Relaxed structures: I4/mmm Ba2ZnN2(001) on R-3m NaInSe2(10-14)

2 cells of Ba2ZnN2(001) on 1 of NaInSe2(10-14), with [010] along [1-210]; the film is strained by +0.0% and −4.0% in the plane and +1.7% along its normal. The learned potential PET-MAD placed the film on the substrate, for up to three pairs of terminations. DFT then relaxed up to 6 Å on each side of the interface, with the rest of the substrate held and the rest of the film rigid, and the same atoms of each slab alone.

The interface (16 Ba, 8 In, 16 N, 8 Na, 16 Se and 8 Zn atoms), relaxed in r2SCAN+rVV10:
72
Lattice="3.9795 0 0 0 8.2879 0 0 0 61.44" pbc="T T F"
Se 0.006 5.413 6.864
Na 1.995 3.137 7.077
Se 3.978 0.827 7.192
In 1.994 7.156 7.361
Na 0 5.081 9.896
In 0.001 0.967 9.955
Se 1.989 7.309 10.012
Se 1.99 2.865 10.061
Se 0 0.954 12.743
In 1.99 2.878 12.842
Na 1.99 7.022 12.842
Se 0 4.801 12.941
Se 1.99 2.865 15.611
Na 0 0.645 15.71
In 0 4.789 15.71
Se 1.99 6.712 15.809
Se 0 4.776 18.479
Na 1.99 2.556 18.578
In 1.99 6.699 18.578
Se 0 0.335 18.677
Se 1.99 6.687 21.347
In 0 0.322 21.446
Na 0 4.466 21.446
Se 1.99 2.246 21.545
Se 3.977 0.345 24.287
In 1.987 2.232 24.311
Se 3.975 4.163 24.373
Na 1.987 6.416 24.352
In 3.971 4.311 27.065
Se 1.983 2.329 27.19
Se 1.982 6.18 27.32
Na 3.97 0.104 27.352
Ba 1.956 2.277 30.507
Ba 1.948 6.381 30.564
N 3.952 0.164 30.925
N 3.955 4.276 30.979
Zn 3.915 0.259 32.723
Zn 3.913 4.386 32.77
N 3.891 0.314 34.556
N 3.889 4.461 34.595
Ba 1.905 2.369 34.716
Ba 1.905 6.521 34.719
Ba 3.892 0.306 37.205
Ba 3.892 4.45 37.205
N 1.903 2.378 37.427
N 1.903 6.522 37.427
Zn 1.902 2.378 39.251
Zn 1.902 6.522 39.251
N 1.902 2.378 41.075
N 1.902 6.522 41.075
Ba 3.892 0.306 41.297
Ba 3.892 4.45 41.297
Ba 1.902 2.378 43.771
Ba 1.902 6.522 43.771
N 3.893 0.306 43.994
N 3.893 4.45 43.994
Zn 3.892 0.306 45.818
Zn 3.892 4.45 45.818
N 3.892 0.306 47.642
N 3.892 4.45 47.642
Ba 1.902 2.378 47.864
Ba 1.902 6.522 47.864
Ba 3.889 0.306 50.324
Ba 3.889 4.45 50.324
N 1.899 2.385 50.494
N 1.899 6.528 50.494
Zn 1.905 2.378 52.309
Zn 1.905 6.522 52.309
N 1.912 2.373 54.113
N 1.912 6.517 54.113
Ba 3.902 0.304 54.548
Ba 3.902 4.448 54.548

The strained slab of I4/mmm Ba2ZnN2(001) alone (16 Ba, 16 N and 8 Zn atoms), relaxed in r2SCAN+rVV10:
40
Lattice="3.9795 0 0 0 8.2879 0 0 0 38.4" pbc="T T F"
Ba 1.854 2.337 7.232
Ba 1.875 6.481 7.232
N 3.862 0.034 7.596
N 3.847 4.178 7.596
Zn 3.855 0.291 9.392
Zn 3.852 4.435 9.392
N 3.852 0.424 11.207
N 3.853 4.569 11.207
Ba 1.863 2.449 11.405
Ba 1.862 6.592 11.405
Ba 3.851 0.399 13.868
Ba 3.851 4.543 13.868
N 1.863 2.471 14.09
N 1.863 6.615 14.09
Zn 1.862 2.471 15.914
Zn 1.862 6.615 15.914
N 1.862 2.47 17.738
N 1.862 6.614 17.738
Ba 3.851 0.399 17.96
Ba 3.851 4.543 17.96
Ba 1.862 2.471 20.434
Ba 1.862 6.615 20.434
N 3.852 0.399 20.657
N 3.852 4.543 20.657
Zn 3.851 0.399 22.48
Zn 3.851 4.543 22.48
N 3.852 0.398 24.305
N 3.852 4.542 24.305
Ba 1.861 2.471 24.526
Ba 1.861 6.615 24.526
Ba 3.849 0.399 26.987
Ba 3.849 4.543 26.987
N 1.859 2.477 27.156
N 1.859 6.621 27.156
Zn 1.865 2.471 28.972
Zn 1.865 6.615 28.972
N 1.871 2.466 30.776
N 1.871 6.61 30.776
Ba 3.861 0.397 31.211
Ba 3.861 4.54 31.211
